Relaxed structures: Fm-3m VN(100) on F-43m ZrCoBi(100)

5 cells of VN(100) on 2 of ZrCoBi(100), with [031] along [001]; the film is strained by −4.9% and −4.9% in the plane and +3.3% along its normal. The learned potential PET-MAD placed the film on the substrate, for up to three pairs of terminations. DFT then relaxed up to 6 Å on each side of the interface, with the rest of the substrate held and the rest of the film rigid, and the same atoms of each slab alone.

The interface (16 Bi, 16 Co, 30 N, 30 V and 16 Zr atoms), relaxed in r2SCAN+rVV10:
108
Lattice="4.361 4.361 0 -4.361 4.361 0 0 0 50.4" pbc="T T F"
Co 0.001 6.55 6.982
Bi 0.001 0.213 7.97
Bi 0.002 4.162 7.971
Zr -1.974 6.549 8.322
Zr 1.978 6.55 8.321
Co -2.178 4.366 9.726
Co 2.185 4.367 9.727
Zr 0.001 4.372 11.187
Zr 0 8.719 11.185
Bi -2.176 2.185 11.292
Bi 2.175 2.185 11.292
Co 0 2.18 12.782
Co 0 6.542 12.782
Bi 0 0 14.324
Zr -2.18 2.18 14.324
Zr 2.18 2.18 14.324
Bi 0 4.361 14.324
Co -2.18 4.361 15.866
Co 2.18 4.361 15.866
Zr 0 0 17.408
Bi -2.18 2.18 17.408
Bi 2.18 2.18 17.408
Zr 0 4.361 17.408
Co 0 2.18 18.949
Co 0 6.542 18.949
Bi 0 0 20.491
Zr -2.18 2.18 20.491
Zr 2.18 2.18 20.491
Bi 0 4.361 20.491
Co -2.18 4.361 22.033
Co 2.18 4.361 22.033
Zr 0 0 23.575
Bi -2.18 2.18 23.575
Bi 2.18 2.18 23.575
Zr 0 4.361 23.575
Co 0 2.18 25.117
Co 0 6.542 25.117
Zr -2.174 2.178 26.621
Zr 2.172 2.181 26.633
Bi -0.001 4.367 26.702
Bi -0.001 8.715 26.687
Co -2.199 4.369 28.157
Co 2.193 4.354 28.242
Bi -2.154 2.275 29.666
Bi -2.168 6.442 29.707
Zr 4.252 4.28 29.853
Zr 0.17 4.428 29.912
Co -0.017 2.104 31.083
N 0.719 4.803 32.047
N 3.453 3.878 32.607
N -2.647 3.049 32.736
N -1.858 5.698 32.797
N -0.104 2.146 32.855
V 1.628 3.203 32.894
V 2.421 5.617 32.918
V -0.04 6.425 32.935
V -0.841 3.992 32.964
V -3.539 4.707 32.953
V -0.085 2.184 34.837
V -2.701 3.018 34.808
V 3.433 3.92 34.762
V -1.807 5.661 34.802
N 1.67 3.042 34.931
V 0.785 4.777 34.879
N 2.54 5.645 34.94
N -0.96 3.911 35.007
N -3.558 4.793 34.95
N -0.076 6.534 34.991
N 3.41 3.913 36.908
N -0.055 2.173 37.035
N -2.682 3.024 37.063
N 0.79 4.795 37.07
N -1.833 5.643 37.102
V 1.712 3.058 37.409
V -0.949 3.904 37.406
V -3.603 4.761 37.41
V 2.563 5.62 37.409
V -0.093 6.566 37.404
V -0.07 2.162 39.35
V -2.687 3.034 39.35
N 1.674 3.034 39.35
N -0.943 3.906 39.35
V 3.419 3.906 39.35
N -3.559 4.778 39.35
V 0.802 4.778 39.35
V -1.815 5.65 39.35
N 2.546 5.65 39.35
N -0.07 6.523 39.35
N -0.068 2.157 41.425
N -2.685 3.029 41.425
N 3.421 3.901 41.425
N 0.804 4.774 41.425
N -1.812 5.646 41.425
V 1.675 3.03 41.657
V -0.941 3.903 41.657
V -3.558 4.775 41.657
V 2.548 5.647 41.657
V -0.069 6.519 41.657
V -0.068 2.161 43.451
V -2.685 3.033 43.451
V 3.421 3.905 43.451
V 0.804 4.777 43.451
V -1.813 5.649 43.451
N 1.678 3.033 43.753
N -0.939 3.905 43.753
N -3.556 4.777 43.753
N 2.55 5.649 43.753
N -0.067 6.522 43.753

The slab of F-43m ZrCoBi(100) alone (16 Bi, 16 Co and 16 Zr atoms), relaxed in r2SCAN+rVV10:
48
Lattice="4.361 4.361 0 -4.361 4.361 0 0 0 38.4" pbc="T T F"
Co 0.001 6.55 7.23
Bi 0.001 0.213 8.217
Bi 0.002 4.162 8.219
Zr -1.974 6.549 8.57
Zr 1.978 6.55 8.569
Co -2.178 4.366 9.974
Co 2.185 4.367 9.974
Zr 0.001 4.372 11.435
Zr 0 8.719 11.433
Bi -2.176 2.185 11.539
Bi 2.175 2.185 11.54
Co 0 2.18 13.03
Co 0 6.542 13.03
Bi 0 0 14.572
Zr -2.18 2.18 14.572
Zr 2.18 2.18 14.572
Bi 0 4.361 14.572
Co -2.18 4.361 16.113
Co 2.18 4.361 16.113
Zr 0 0 17.655
Bi -2.18 2.18 17.655
Bi 2.18 2.18 17.655
Zr 0 4.361 17.655
Co 0 2.18 19.197
Co 0 6.542 19.197
Bi 0 0 20.739
Zr -2.18 2.18 20.739
Zr 2.18 2.18 20.739
Bi 0 4.361 20.739
Co -2.18 4.361 22.281
Co 2.18 4.361 22.281
Zr 0 0 23.823
Bi -2.18 2.18 23.823
Bi 2.18 2.18 23.823
Zr 0 4.361 23.823
Co 0 2.18 25.365
Co 0 6.542 25.365
Bi -0.002 4.377 26.86
Bi -0.002 8.706 26.86
Zr -2.163 2.18 26.96
Zr 2.159 2.18 26.96
Co -2.183 4.36 28.415
Co 2.178 4.36 28.416
Zr -0.005 0.199 29.857
Zr -0.005 4.16 29.857
Bi -1.964 6.54 30.169
Bi 1.955 6.541 30.169
Co -0.005 2.18 31.145

The strained slab of Fm-3m VN(100) alone (30 N and 30 V atoms), relaxed in r2SCAN+rVV10:
60
Lattice="4.361 4.361 0 -4.361 4.361 0 0 0 24" pbc="T T F"
N 0.045 2.138 6.394
N -2.571 3.009 6.395
N 3.535 3.881 6.394
N 0.918 4.754 6.393
N -1.699 5.627 6.393
V 1.791 3.009 6.721
V -0.825 3.882 6.722
V -3.442 4.754 6.722
V 2.664 5.625 6.722
V 0.047 6.497 6.721
V 0.036 2.137 8.544
V -2.575 3.014 8.544
V 3.528 3.89 8.544
V 0.911 4.758 8.544
V -1.706 5.624 8.544
N 1.785 3.011 8.707
N -0.829 3.883 8.713
N -3.449 4.756 8.714
N 2.654 5.63 8.715
N 0.039 6.503 8.708
N 0.044 2.139 10.746
N -2.573 3.011 10.747
N 3.532 3.883 10.746
N 0.916 4.755 10.746
N -1.7 5.627 10.745
V 1.789 3.009 11.101
V -0.827 3.882 11.101
V -3.444 4.755 11.101
V 2.661 5.627 11.101
V 0.045 6.499 11.101
V 0.043 2.141 13.039
V -2.574 3.013 13.039
N 1.787 3.013 13.039
N -0.83 3.885 13.039
V 3.531 3.885 13.039
N -3.446 4.758 13.039
V 0.915 4.758 13.039
V -1.702 5.63 13.039
N 2.659 5.63 13.039
N 0.043 6.502 13.039
N 0.045 2.136 15.114
N -2.572 3.009 15.114
N 3.533 3.881 15.114
N 0.917 4.753 15.114
N -1.7 5.625 15.114
V 1.788 3.01 15.345
V -0.828 3.882 15.345
V -3.445 4.754 15.345
V 2.66 5.626 15.345
V 0.044 6.498 15.345
V 0.045 2.14 17.14
V -2.572 3.012 17.14
V 3.533 3.884 17.14
V 0.917 4.757 17.14
V -1.7 5.629 17.14
N 1.79 3.012 17.441
N -0.826 3.884 17.441
N -3.443 4.756 17.441
N 2.663 5.629 17.441
N 0.046 6.501 17.441
